Relaxed point defects in LiNb5O8 (P21/c)

Each is one defect in a periodic cell, named by the atoms that it adds and removes. Nearby atoms may have rearranged, and its site needn't be the most stable one. Unless it was free, the lattice is the bulk crystal's, which may come from another functional.

Li in place of one Nb atom (Li9Nb39O64, charge +2, atomic moments summing to 1.8 μB), loosely relaxed in r2SCAN:
112
Lattice="-4.7136 0 -9.5051 8.1329 -9.7237 0.0358 -8.1329 -9.7237 -0.0358" pbc="T T T"
O -5.561 -12.033 -9.363
Nb 2.351 -8.48 -9.363
O -5.567 -2.333 -9.363
Li -5.832 -13.858 -9.259
Nb -5.766 -8.435 -9.341
Li -5.722 -4.194 -9.297
O -9.113 -7.513 -8.76
O -1.05 -7.53 -8.706
Nb -9.079 -11.182 -8.596
Nb -10.808 -8.662 -8.588
Nb -0.902 -11.222 -8.538
Nb -2.704 -8.673 -8.42
O -2.707 -12.213 -8.272
O -2.709 -2.478 -8.309
O -4.479 -9.773 -8.113
O 3.679 -9.702 -8.083
O -4.353 -4.891 -8.104
O -4.383 -14.558 -8.04
Nb -6.208 -10.924 -7.702
Nb 1.945 -10.899 -7.683
O -6.218 -7.305 -7.731
O 1.81 -7.293 -7.738
O -7.712 -12.39 -7.512
Nb 0.297 -8.701 -7.515
Nb -7.784 -8.612 -7.531
O 0.379 -12.262 -7.329
O -9.538 -9.73 -7.297
O -1.453 -9.769 -7.222
O -1.714 -14.453 -6.951
O -1.579 -4.897 -6.998
O -3.328 -17.017 -6.885
Nb -4.955 -15.975 -6.882
O -3.399 -7.455 -6.89
Nb -3.441 -13.249 -6.683
Nb -3.353 -3.736 -6.74
Nb -4.949 -6.064 -6.574
O -4.901 -2.425 -6.524
O -4.96 -12.211 -6.449
O -6.59 -14.709 -6.237
O -6.811 -9.768 -6.158
O 1.422 -9.698 -6.126
O -6.684 -4.865 -6.148
Nb -0.19 -3.888 -5.953
O -0.303 -7.43 -5.913
O -8.477 -7.343 -5.941
Nb -0.311 -13.496 -5.708
Nb -2.075 -6.36 -5.692
Nb -1.956 -15.915 -5.645
O -2.039 -12.248 -5.474
O -1.938 -2.782 -5.517
Li -5.45 -9.049 -4.995
Li 2.817 -9.01 -4.977
O 2.754 -7.048 -4.962
O -5.555 -7.171 -4.92
Nb -5.362 -3.578 -4.94
Li -5.666 -12.836 -4.793
Nb 0.692 -6.187 -4.701
Nb 0.629 -15.863 -4.554
O -7.517 -12.397 -4.639
O 0.842 -12.231 -4.552
Li -7.556 -10.445 -4.532
Li 0.724 -10.381 -4.514
O -2.833 -16.634 -3.987
O -2.69 -7.149 -3.97
Nb -4.379 -5.94 -3.76
Nb -2.623 -3.463 -3.791
Nb -2.71 -12.881 -3.69
O -4.395 -12.061 -3.653
Nb -4.56 -15.671 -3.495
O 3.721 -12.171 -3.517
O -6.134 -9.766 -3.379
O 2.03 -4.766 -3.434
O 1.981 -14.612 -3.329
O 2.127 -9.673 -3.316
Nb 0.285 -13.462 -2.956
O 0.301 -7.254 -2.998
O 0.16 -17.005 -2.939
Nb 0.284 -3.614 -2.87
Nb -1.338 -6.012 -2.829
Nb -1.368 -15.681 -2.75
O -3.226 -14.492 -2.562
O -1.301 -12.1 -2.605
O -1.324 -2.332 -2.618
O -3.111 -4.911 -2.476
O 4.809 -9.765 -2.272
O -3.285 -9.743 -2.281
O -5.053 -7.199 -2.183
O 3.072 -7.142 -2.074
Nb 3.104 -10.902 -2
Nb -5.056 -10.819 -2.021
O -6.619 -12.183 -1.769
Nb 1.431 -8.59 -1.79
Nb -6.618 -8.538 -1.823
O 1.546 -12.209 -1.734
O -0.252 -4.894 -1.479
O -0.411 -14.542 -1.365
O -8.372 -9.722 -1.439
O -0.245 -9.74 -1.398
O -2.031 -16.95 -1.171
O -1.96 -7.27 -1.231
Nb -2.035 -10.773 -0.967
Nb 6.127 -10.786 -0.987
Nb -3.756 -8.267 -0.988
Nb 4.435 -8.357 -0.869
O -3.694 -11.969 -0.822
O 4.449 -11.968 -0.756
Li 1.028 -15.231 -0.285
Nb -7.064 -11.001 -0.177
Nb 1.065 -11.033 -0.185
Li 1.095 -5.57 -0.209
O 0.841 -17.1 -0.135
O 0.941 -7.434 -0.144

Li in place of one Nb atom (Li9Nb39O64, charge +4), loosely relaxed in r2SCAN:
112
Lattice="-4.7136 0 -9.5051 8.1329 -9.7237 0.0358 -8.1329 -9.7237 -0.0358" pbc="T T T"
O -5.575 -12.052 -9.37
Nb 2.359 -8.454 -9.377
O -5.549 -2.318 -9.37
Li -5.843 -13.882 -9.273
Nb -5.768 -8.458 -9.346
Li -5.721 -4.172 -9.293
O -9.113 -7.51 -8.764
O -1.05 -7.533 -8.718
Nb -9.063 -11.182 -8.58
Nb -10.796 -8.655 -8.566
Nb -0.899 -11.24 -8.533
Nb -2.688 -8.707 -8.416
O -2.71 -12.226 -8.265
O -2.743 -2.401 -8.246
O -4.487 -9.764 -8.112
O 3.681 -9.683 -8.101
O -4.386 -14.579 -8.037
O -4.286 -4.903 -8.019
Nb -6.21 -10.915 -7.717
Nb 1.944 -10.879 -7.695
O -6.237 -7.326 -7.717
O 1.8 -7.284 -7.738
O -7.723 -12.402 -7.529
Nb 0.308 -8.701 -7.519
Nb -7.804 -8.649 -7.518
O 0.4 -12.271 -7.338
O -9.578 -9.723 -7.291
O -1.444 -9.777 -7.225
O -1.724 -14.466 -6.951
O -1.617 -4.883 -6.955
O -3.334 -17.039 -6.898
Nb -4.96 -15.983 -6.875
O -3.393 -7.466 -6.905
Nb -3.458 -13.265 -6.681
Nb -4.981 -6.131 -6.664
Nb -3.352 -3.648 -6.694
O -4.967 -12.219 -6.457
O -4.919 -2.387 -6.51
O -6.597 -14.711 -6.235
O -6.682 -4.877 -6.17
O -6.803 -9.771 -6.137
O 1.43 -9.687 -6.124
Nb -0.177 -3.885 -5.962
O -8.48 -7.363 -5.928
O -0.307 -7.444 -5.903
Nb -1.963 -15.935 -5.657
Nb -0.317 -13.498 -5.733
Nb -2.057 -6.372 -5.677
O -2.044 -12.256 -5.486
O -1.936 -2.781 -5.489
Li -5.391 -9.051 -5.009
Li 2.839 -9.023 -4.963
O 2.735 -7.055 -4.962
O -5.499 -7.117 -4.949
Nb -5.375 -3.565 -4.944
Li -5.678 -12.865 -4.812
Nb 0.68 -6.181 -4.707
Nb 0.637 -15.852 -4.579
O -7.524 -12.415 -4.631
O 0.842 -12.238 -4.571
Li -7.555 -10.453 -4.52
Li 0.697 -10.388 -4.533
O -2.843 -16.632 -3.994
O -2.682 -7.146 -3.955
Nb -4.354 -5.928 -3.753
Nb -2.706 -12.874 -3.705
Nb -2.625 -3.438 -3.745
O -4.426 -12.091 -3.643
Nb -4.558 -15.654 -3.518
O 3.699 -12.231 -3.46
O 1.98 -14.619 -3.352
O 2.02 -4.767 -3.447
O -6.085 -9.733 -3.333
O 2.115 -9.688 -3.269
Nb 0.278 -13.462 -2.968
O 0.289 -7.229 -2.987
O 0.154 -16.984 -2.93
Nb 0.297 -3.627 -2.855
Nb -1.388 -15.658 -2.758
Nb -1.347 -5.972 -2.815
O -3.224 -14.482 -2.572
O -1.299 -12.099 -2.618
O -1.301 -2.329 -2.63
O -3.145 -4.903 -2.452
O 4.783 -9.76 -2.266
O -3.325 -9.745 -2.276
O -5.037 -7.189 -2.207
O 3.061 -7.13 -2.097
Nb -5.026 -10.895 -2.024
Nb 3.091 -10.941 -1.955
Nb -6.66 -8.474 -1.917
Nb 1.405 -8.541 -1.856
O -6.6 -12.221 -1.736
O 1.511 -12.209 -1.744
O -8.37 -9.702 -1.458
O -0.398 -14.555 -1.376
O -0.252 -9.723 -1.402
O -0.226 -4.903 -1.445
O -2.037 -16.929 -1.174
O -1.964 -7.242 -1.21
Nb -2.024 -10.773 -0.974
Nb 6.125 -10.765 -0.988
Nb -3.731 -8.256 -0.976
Nb 4.429 -8.342 -0.884
O -3.706 -11.959 -0.82
O 4.46 -11.973 -0.757
Li 1.063 -15.214 -0.288
O 0.911 -17.124 -0.178
Nb 1.057 -11.058 -0.157
Nb -7.075 -10.988 -0.192
O 0.964 -7.484 -0.162
Li 1.157 -5.595 -0.202

Li in place of one Nb atom (Li9Nb39O64, charge -2), loosely relaxed in r2SCAN:
112
Lattice="-4.7136 0 -9.5051 8.1329 -9.7237 0.0358 -8.1329 -9.7237 -0.0358" pbc="T T T"
Nb -5.752 -18.052 -9.447
O -5.531 -12.004 -9.419
O -5.62 -2.326 -9.371
Li -5.7 -13.856 -9.286
Nb -5.761 -8.422 -9.339
Li -5.695 -4.188 -9.271
O -0.95 -7.836 -8.824
O -9.139 -7.492 -8.75
Nb -9.052 -11.172 -8.6
Nb -10.802 -8.667 -8.529
O -2.842 -12.131 -8.379
Nb -1.006 -11.487 -8.291
Nb -2.62 -8.58 -8.27
O -2.722 -2.455 -8.322
O -4.382 -14.601 -8.144
O -4.45 -9.699 -8.123
O 3.678 -9.721 -8.114
O -4.358 -4.89 -8.113
Nb -6.213 -10.898 -7.756
Nb 1.978 -10.811 -7.702
O -6.212 -7.276 -7.738
O 1.884 -7.318 -7.707
Nb -7.778 -8.589 -7.547
O -7.764 -12.28 -7.429
O 0.495 -12.245 -7.353
Nb 0.396 -8.665 -7.439
O -9.545 -9.727 -7.279
O -1.452 -9.841 -7.19
O -1.591 -14.572 -7.058
O -1.659 -4.857 -7.058
O -3.336 -17.133 -6.888
O -3.365 -7.414 -6.876
Nb -3.394 -13.49 -6.748
Nb -3.375 -3.708 -6.741
Nb -4.904 -15.768 -6.566
O -4.944 -12.169 -6.581
Nb -4.953 -5.988 -6.508
O -4.913 -2.365 -6.508
O -6.692 -14.611 -6.193
O -6.754 -9.731 -6.192
O -6.684 -4.862 -6.152
O 1.401 -9.738 -6.04
O -8.414 -7.382 -5.939
O -0.306 -7.425 -5.879
Nb -0.327 -3.818 -5.779
Nb -2.017 -16.011 -5.706
Nb -0.322 -13.556 -5.683
O -1.986 -12.322 -5.609
Nb -1.974 -6.251 -5.616
O -1.968 -2.638 -5.519
Nb -5.39 -13.29 -4.965
Li -5.412 -9.039 -5.016
Li 2.812 -9.022 -4.98
O -5.546 -7.201 -4.917
O 2.547 -7.195 -4.901
Nb -5.382 -3.567 -4.929
Nb 0.645 -15.891 -4.556
O -7.332 -12.264 -4.637
O 0.833 -12.256 -4.57
Li -7.426 -10.418 -4.565
Nb 0.636 -6.127 -4.613
Li 0.786 -10.435 -4.41
O -2.739 -16.81 -4.005
O -2.775 -7.1 -3.971
Nb -2.692 -13.139 -3.87
Nb -2.755 -3.476 -3.862
Nb -4.404 -15.614 -3.841
Nb -4.426 -5.908 -3.757
O -4.439 -12.057 -3.657
O 3.665 -12.108 -3.471
O -6.084 -9.726 -3.392
O 1.941 -4.865 -3.372
O 1.933 -14.576 -3.33
O 2.206 -9.656 -3.23
O 0.198 -17.039 -2.954
Nb 0.154 -13.423 -2.965
O 0.103 -7.393 -3.007
Nb 0.193 -3.724 -2.985
Nb -1.362 -15.723 -2.768
Nb -1.413 -5.951 -2.757
O -1.402 -12.05 -2.64
O -1.382 -2.356 -2.608
O -3.111 -14.568 -2.538
O -3.117 -4.878 -2.432
O -3.301 -9.721 -2.303
O 2.955 -7.15 -2.157
O -5.097 -7.183 -2.131
Nb -5.054 -10.859 -2.046
Nb 1.494 -8.285 -1.998
Nb 3.12 -10.92 -1.883
O -6.624 -12.175 -1.821
O 1.487 -12.139 -1.781
O 4.749 -9.684 -1.794
Nb -6.633 -8.575 -1.824
O -8.388 -9.744 -1.473
O -0.367 -14.602 -1.383
O -0.227 -9.661 -1.404
O -0.305 -4.899 -1.387
Li 4.399 -7.853 -1.164
O -2 -7.219 -1.168
O -1.971 -16.987 -1.127
Nb 6.113 -10.857 -1.056
Nb -2.035 -10.767 -1.017
Nb -3.772 -8.282 -0.985
O -3.707 -11.959 -0.828
O 4.39 -12.038 -0.61
Li 0.991 -15.285 -0.265
Nb 1.051 -10.904 -0.255
Nb -7.077 -11.034 -0.231
O 1.06 -7.479 -0.17
Li 1.057 -5.55 -0.212
O 0.843 -17.145 -0.097

Li in place of one O atom (Li9Nb40O63, charge +1), loosely relaxed in r2SCAN:
112
Lattice="-4.7136 0 -9.5051 8.1329 -9.7237 0.0358 -8.1329 -9.7237 -0.0358" pbc="T T T"
O -5.585 -2.286 -9.362
O -5.577 -12.058 -9.344
Nb -5.784 -8.439 -9.334
Nb 2.347 -8.422 -9.301
Li -5.61 -4.106 -9.304
Li -5.695 -13.905 -9.231
O -1.023 -7.476 -8.702
O -9.097 -7.378 -8.704
Nb -9.082 -11.166 -8.529
Nb -0.93 -11.139 -8.524
Nb -2.69 -8.652 -8.464
Nb -10.781 -8.638 -8.511
O -2.746 -12.158 -8.294
O -2.752 -2.451 -8.32
O -4.245 -14.61 -8.067
O -4.472 -9.714 -8.114
O 3.682 -9.689 -8.099
O -4.345 -4.877 -8.12
O -6.337 -7.213 -7.789
Li -7.906 -6.048 -7.759
Nb -6.202 -10.888 -7.714
Nb 1.907 -10.862 -7.686
O 1.935 -7.294 -7.671
Nb -7.798 -8.691 -7.517
Nb 0.335 -8.58 -7.486
O -7.784 -12.254 -7.367
O 0.344 -12.229 -7.307
O -9.608 -9.708 -7.221
O -1.44 -9.694 -7.208
O -1.617 -4.853 -7.017
O -3.301 -17.084 -6.906
O -3.395 -7.396 -6.902
Nb -3.325 -13.402 -6.766
Nb -3.362 -3.709 -6.755
Nb -4.915 -15.792 -6.553
Nb -4.958 -6.034 -6.582
O -4.894 -12.111 -6.464
O -4.937 -2.408 -6.544
O -6.766 -4.866 -6.253
O -6.686 -14.614 -6.172
O -6.753 -9.708 -6.109
O 1.361 -9.704 -6.116
O -8.471 -7.194 -6.083
O -0.309 -7.334 -5.909
Nb -0.338 -3.806 -5.767
Nb -0.365 -13.446 -5.711
Nb -2.085 -6.309 -5.704
Nb -2.121 -16.03 -5.565
O -2.039 -12.353 -5.508
O -2.017 -2.642 -5.531
Nb -5.395 -13.335 -4.973
Li -5.364 -9.02 -5.006
Li 2.748 -9.036 -4.965
Nb -5.419 -3.576 -4.99
O -5.6 -7.166 -4.936
O 2.579 -7.173 -4.88
Nb 0.594 -15.82 -4.581
O -7.318 -12.29 -4.621
Nb 0.626 -6.147 -4.559
O 0.803 -12.236 -4.545
Li -7.448 -10.438 -4.515
Li 0.67 -10.375 -4.486
O -2.748 -7.105 -3.979
O -2.765 -16.862 -3.898
Nb -4.419 -5.921 -3.795
Nb -2.677 -3.415 -3.803
Nb -4.428 -15.653 -3.717
Nb -2.68 -13.164 -3.744
O -4.511 -12.2 -3.515
O 3.645 -12.156 -3.55
O 1.92 -14.572 -3.392
O -6.032 -9.697 -3.275
O 2.08 -9.712 -3.299
O 1.925 -4.855 -3.348
O 0.162 -16.993 -2.979
O 0.158 -7.298 -2.96
Nb 0.166 -13.417 -2.933
Nb 0.176 -3.691 -2.943
Nb -1.431 -6.001 -2.757
Nb -1.425 -15.653 -2.724
O -1.404 -12.049 -2.595
O -1.398 -2.329 -2.612
O -3.177 -4.87 -2.498
O -3.205 -14.583 -2.425
O -3.395 -9.733 -2.233
O 4.781 -9.732 -2.232
O -5.069 -7.17 -2.19
O 3.032 -7.194 -2.121
Nb -5.074 -10.959 -1.999
Nb 3.08 -10.92 -1.986
Nb -6.676 -8.424 -1.935
O -6.704 -12.154 -1.807
Nb 1.454 -8.523 -1.83
O 1.489 -12.187 -1.734
O -0.331 -14.6 -1.355
O -8.393 -9.667 -1.437
O -0.272 -9.697 -1.399
O -0.372 -4.871 -1.412
O -2.031 -16.919 -1.131
O -2.04 -7.178 -1.119
Nb -2.028 -10.761 -0.955
Nb 6.098 -10.751 -0.967
Nb -3.757 -8.28 -0.926
Nb 4.358 -8.264 -0.915
O -3.739 -11.931 -0.76
O 4.412 -11.944 -0.747
Li 1.059 -15.283 -0.263
Li 1.04 -5.573 -0.265
O 0.946 -17.167 -0.181
Nb -7.085 -10.985 -0.196
Nb 1.041 -10.999 -0.185
O 0.891 -7.43 -0.156

Li in place of one O atom (Li9Nb40O63, charge +3), loosely relaxed in r2SCAN:
112
Lattice="-4.7136 0 -9.5051 8.1329 -9.7237 0.0358 -8.1329 -9.7237 -0.0358" pbc="T T T"
O -5.702 -12.003 -9.301
Nb -5.726 -8.452 -9.315
Nb 2.344 -8.443 -9.305
O -5.662 -2.264 -9.313
Li -5.799 -13.92 -9.24
Li -5.806 -4.152 -9.238
O -9.138 -7.506 -8.766
O -1.049 -7.539 -8.677
Nb -0.96 -11.277 -8.575
Nb -9.109 -11.131 -8.555
Nb -10.855 -8.706 -8.511
O -2.593 -2.699 -8.489
Nb -2.687 -8.765 -8.357
O -2.717 -12.319 -8.348
O -4.421 -14.596 -8.1
O -4.376 -4.906 -8.143
O -4.468 -9.796 -8.035
O 3.656 -9.803 -8.043
O -6.204 -7.277 -7.756
O 1.928 -7.313 -7.688
Nb -6.19 -11.013 -7.575
Nb 1.941 -11.027 -7.544
Nb -7.787 -8.513 -7.547
Nb 0.343 -8.544 -7.522
O 0.357 -12.351 -7.31
O -7.789 -12.294 -7.349
O -1.38 -9.814 -7.262
O -9.484 -9.683 -7.247
O -1.582 -14.634 -6.981
O -3.377 -7.419 -6.974
O -1.556 -4.899 -7.014
O -3.392 -17.177 -6.854
Nb -3.323 -3.829 -6.771
Nb -3.359 -13.548 -6.727
O -4.886 -2.489 -6.564
Nb -4.936 -15.781 -6.511
O -4.917 -12.193 -6.528
Nb -4.95 -6.038 -6.532
O 1.28 -9.795 -6.185
O -6.82 -9.745 -6.228
O -6.687 -14.606 -6.123
O -6.674 -4.89 -6.142
O -8.406 -7.321 -6.002
O -0.274 -7.305 -5.948
Nb -0.347 -13.587 -5.76
Nb -0.34 -3.81 -5.771
Nb -2.125 -16.095 -5.68
Nb -2.093 -6.35 -5.682
O -2.007 -12.41 -5.492
O -2.025 -2.673 -5.541
Li -5.432 -9.068 -4.985
Nb -5.383 -13.316 -4.891
Li 2.689 -9.056 -4.939
O -5.557 -7.215 -4.905
Nb -5.372 -3.612 -4.92
O 2.528 -7.21 -4.825
O -7.368 -12.299 -4.599
Nb 0.648 -15.915 -4.545
O 0.746 -12.369 -4.538
Li 0.547 -10.479 -4.465
Li -7.562 -10.412 -4.528
Nb 0.644 -6.153 -4.531
O -2.721 -7.115 -3.954
O -2.759 -16.852 -3.935
Nb -2.693 -13.163 -3.78
Nb -4.414 -5.937 -3.759
Nb -2.683 -3.433 -3.801
Nb -4.435 -15.649 -3.737
O -4.427 -12.08 -3.59
O 3.694 -12.1 -3.563
O -6.155 -9.77 -3.395
O 1.949 -14.575 -3.33
O 1.974 -9.802 -3.302
O 1.944 -4.839 -3.298
O 0.185 -17.064 -2.963
O 0.218 -7.306 -2.926
Nb 0.212 -3.677 -2.896
Nb -1.411 -15.807 -2.774
Nb 0.224 -13.363 -2.815
Nb -1.394 -6.024 -2.736
O -1.381 -2.327 -2.597
O -1.39 -12.048 -2.546
O -3.121 -4.894 -2.488
O -3.143 -14.608 -2.432
O -3.278 -9.72 -2.265
O 4.853 -9.745 -2.224
O -5.119 -7.215 -2.142
Nb -5.076 -10.779 -2.026
O 2.913 -7.129 -2.003
Nb 3.075 -10.858 -1.938
O 1.468 -12.147 -1.761
Nb -6.685 -8.603 -1.784
Nb 1.443 -8.598 -1.817
O -6.526 -12.26 -1.727
O -0.409 -14.596 -1.442
O -8.393 -9.781 -1.395
O -0.276 -9.763 -1.373
O -0.383 -4.855 -1.382
O -2.027 -17.079 -1.229
O -1.968 -7.287 -1.138
Nb -2.053 -10.779 -1.014
Nb 6.086 -10.807 -1.009
Nb -3.808 -8.217 -1.018
Nb 4.248 -8.297 -0.946
O -3.749 -11.992 -0.782
O 4.431 -12.026 -0.782
Li -5.157 -13.365 -0.728
Li 1.003 -15.301 -0.198
Nb -7.066 -11.024 -0.161
Li 0.78 -5.733 -0.217
O 0.847 -17.15 -0.113
Nb 1.052 -11.054 -0.095

Li in place of one O atom (Li9Nb40O63, charge -1), loosely relaxed in r2SCAN:
112
Lattice="-4.7136 0 -9.5051 8.1329 -9.7237 0.0358 -8.1329 -9.7237 -0.0358" pbc="T T T"
O -5.568 -12.069 -9.37
Nb -5.784 -8.444 -9.355
O -5.595 -2.291 -9.377
Nb 2.357 -8.409 -9.294
Li -5.613 -4.103 -9.314
Li -5.704 -13.906 -9.239
O -1.022 -7.478 -8.717
O -9.08 -7.378 -8.724
Nb -9.079 -11.165 -8.567
Nb -10.798 -8.606 -8.565
Nb -0.934 -11.131 -8.548
Nb -2.697 -8.657 -8.506
O -2.71 -12.213 -8.336
O -2.738 -2.462 -8.335
O -4.288 -14.57 -8.103
O -4.469 -9.731 -8.129
O 3.682 -9.691 -8.09
O -4.353 -4.857 -8.148
O -6.334 -7.223 -7.81
Nb -6.214 -10.904 -7.741
Nb 1.916 -10.854 -7.701
O 1.924 -7.275 -7.683
Li -7.893 -6.064 -7.738
Nb -7.808 -8.7 -7.539
Nb 0.335 -8.569 -7.491
O -7.786 -12.264 -7.381
O 0.338 -12.238 -7.329
O -9.603 -9.711 -7.259
O -1.427 -9.693 -7.225
O -1.597 -4.841 -7.03
O -3.305 -17.041 -6.914
O -3.38 -7.384 -6.916
Nb -3.327 -13.418 -6.774
Nb -3.361 -3.717 -6.769
Nb -4.933 -6.025 -6.588
O -4.937 -2.407 -6.551
Nb -4.896 -15.747 -6.54
O -4.895 -12.125 -6.488
O -6.754 -4.869 -6.261
O -6.683 -14.592 -6.165
O -6.763 -9.712 -6.153
O 1.341 -9.708 -6.128
O -8.466 -7.203 -6.092
O -0.301 -7.318 -5.917
Nb -0.334 -3.795 -5.762
Nb -0.355 -13.446 -5.725
Nb -2.088 -6.292 -5.72
Nb -2.118 -16.014 -5.591
O -2.025 -12.342 -5.532
O -2.02 -2.633 -5.536
Nb -5.377 -13.302 -4.952
Li -5.415 -9.029 -5.006
Li 2.707 -9.02 -4.974
O -5.59 -7.175 -4.953
Nb -5.403 -3.575 -4.991
O 2.571 -7.168 -4.88
Nb 0.613 -15.85 -4.57
O -7.324 -12.277 -4.626
O 0.805 -12.239 -4.559
Nb 0.635 -6.135 -4.557
Li -7.434 -10.422 -4.536
Li 0.669 -10.382 -4.494
O -2.729 -7.098 -3.991
O -2.756 -16.845 -3.919
Nb -2.683 -13.158 -3.765
Nb -4.416 -5.93 -3.814
Nb -2.678 -3.423 -3.813
Nb -4.423 -15.639 -3.734
O -4.445 -12.099 -3.605
O 3.668 -12.127 -3.579
O 1.941 -14.574 -3.393
O -6.091 -9.728 -3.393
O 2.058 -9.73 -3.345
O 1.939 -4.834 -3.339
O 0.184 -17.005 -3.002
O 0.178 -7.305 -2.977
Nb 0.188 -13.426 -2.947
Nb 0.19 -3.674 -2.937
Nb -1.409 -6.017 -2.761
Nb -1.39 -15.69 -2.735
O -1.382 -12.055 -2.614
O -1.393 -2.328 -2.617
O -3.161 -4.875 -2.507
O -3.167 -14.579 -2.446
O -3.304 -9.742 -2.267
O 4.813 -9.729 -2.25
O -5.057 -7.185 -2.19
O 3.033 -7.198 -2.125
Nb 3.075 -10.873 -1.999
Nb -5.089 -10.843 -2.03
O 1.51 -12.181 -1.754
O -6.664 -12.14 -1.818
Nb 1.479 -8.562 -1.797
Nb -6.614 -8.531 -1.824
O -0.349 -14.58 -1.373
O -8.391 -9.68 -1.421
O -0.263 -9.717 -1.402
O -0.38 -4.868 -1.418
O -2.025 -16.944 -1.154
O -2.031 -7.225 -1.166
Nb -2.026 -10.796 -0.982
Nb 6.098 -10.761 -0.974
Nb -3.808 -8.305 -0.974
Nb 4.347 -8.274 -0.932
O -3.74 -11.937 -0.788
O 4.42 -11.946 -0.765
Li 1.009 -15.267 -0.258
Li 1.017 -5.572 -0.274
Nb -7.083 -10.97 -0.21
Nb 1.052 -11.016 -0.185
O 0.863 -7.413 -0.154
O 0.858 -17.1 -0.147

Li in place of one O atom (Li9Nb40O63, charge -3, atomic moments summing to 1.7 μB), loosely relaxed in r2SCAN:
112
Lattice="-4.7136 0 -9.5051 8.1329 -9.7237 0.0358 -8.1329 -9.7237 -0.0358" pbc="T T T"
O -5.581 -12.073 -9.351
O -5.587 -2.294 -9.358
Nb -5.794 -8.446 -9.339
Nb 2.347 -8.414 -9.289
Li -5.61 -4.103 -9.303
Li -5.691 -13.904 -9.238
O -1.019 -7.478 -8.707
O -9.085 -7.379 -8.71
Nb -9.08 -11.16 -8.552
Nb -0.945 -11.132 -8.533
Nb -2.699 -8.664 -8.505
Nb -10.804 -8.613 -8.546
O -2.701 -12.231 -8.326
O -2.732 -2.457 -8.317
O -4.305 -14.573 -8.112
O -4.477 -9.726 -8.11
O 3.675 -9.698 -8.08
O -4.367 -4.856 -8.139
O -6.341 -7.224 -7.801
Nb -6.222 -10.9 -7.73
Nb 1.893 -10.874 -7.683
O 1.923 -7.28 -7.68
Li -7.882 -6.052 -7.691
Nb -7.809 -8.7 -7.534
Nb 0.34 -8.575 -7.485
O -7.795 -12.255 -7.364
O 0.322 -12.236 -7.319
O -9.609 -9.708 -7.239
O -1.432 -9.695 -7.208
O -1.596 -4.846 -7.016
O -3.303 -17.054 -6.901
O -3.375 -7.384 -6.902
Nb -3.325 -13.467 -6.741
Nb -3.376 -3.735 -6.748
Nb -4.922 -6.03 -6.558
Nb -4.887 -15.744 -6.518
O -4.893 -12.131 -6.494
O -4.939 -2.418 -6.545
O -6.678 -14.59 -6.157
O -6.754 -4.875 -6.242
O -6.767 -9.711 -6.135
O 1.347 -9.705 -6.113
O -8.473 -7.223 -6.073
O -0.311 -7.333 -5.905
Nb -0.379 -13.478 -5.697
Nb -2.087 -6.289 -5.702
Nb -0.334 -3.808 -5.73
Nb -2.127 -16.025 -5.572
O -2.033 -12.327 -5.51
O -2.022 -2.629 -5.522
Nb -5.373 -13.304 -4.951
Li -5.434 -9.027 -4.986
Li 2.685 -9.018 -4.956
Nb -5.406 -3.572 -4.965
O -5.602 -7.185 -4.941
O 2.562 -7.177 -4.866
Nb 0.602 -15.848 -4.561
O -7.313 -12.268 -4.616
O 0.812 -12.232 -4.559
Nb 0.629 -6.142 -4.557
Li -7.421 -10.426 -4.522
Li 0.68 -10.39 -4.491
O -2.729 -7.097 -3.978
O -2.759 -16.852 -3.898
Nb -2.687 -13.155 -3.761
Nb -4.422 -5.919 -3.813
Nb -2.689 -3.429 -3.807
Nb -4.433 -15.635 -3.733
O -4.45 -12.089 -3.593
O 3.671 -12.114 -3.568
O 1.928 -14.58 -3.375
O -6.099 -9.728 -3.375
O 2.039 -9.731 -3.34
O 1.93 -4.834 -3.336
O 0.178 -17.009 -2.978
Nb 0.176 -13.414 -2.956
O 0.184 -7.295 -2.958
Nb 0.167 -3.674 -2.942
Nb -1.391 -5.994 -2.755
Nb -1.388 -15.679 -2.727
O -1.391 -12.051 -2.592
O -1.406 -2.33 -2.601
O -3.164 -4.872 -2.49
O -3.17 -14.573 -2.441
O -3.314 -9.739 -2.255
O 4.815 -9.732 -2.241
O -5.057 -7.197 -2.18
O 3.04 -7.202 -2.11
Nb 3.054 -10.86 -1.979
Nb -5.093 -10.849 -2.013
O -6.668 -12.142 -1.793
Nb 1.493 -8.56 -1.77
Nb -6.626 -8.526 -1.812
O 1.493 -12.172 -1.745
O -0.346 -14.575 -1.366
O -8.392 -9.692 -1.411
O -0.263 -9.718 -1.379
O -0.365 -4.869 -1.392
O -2.032 -7.224 -1.154
O -2.026 -16.943 -1.147
Nb -2.028 -10.787 -0.962
Nb -3.797 -8.302 -0.954
Nb 6.088 -10.761 -0.947
Nb 4.347 -8.285 -0.919
O -3.744 -11.939 -0.776
O 4.408 -11.953 -0.75
Li 0.996 -15.27 -0.253
Li 0.997 -5.573 -0.256
Nb -7.079 -10.972 -0.196
Nb 1.056 -11.026 -0.152
O 0.865 -17.102 -0.136
O 0.844 -7.406 -0.137
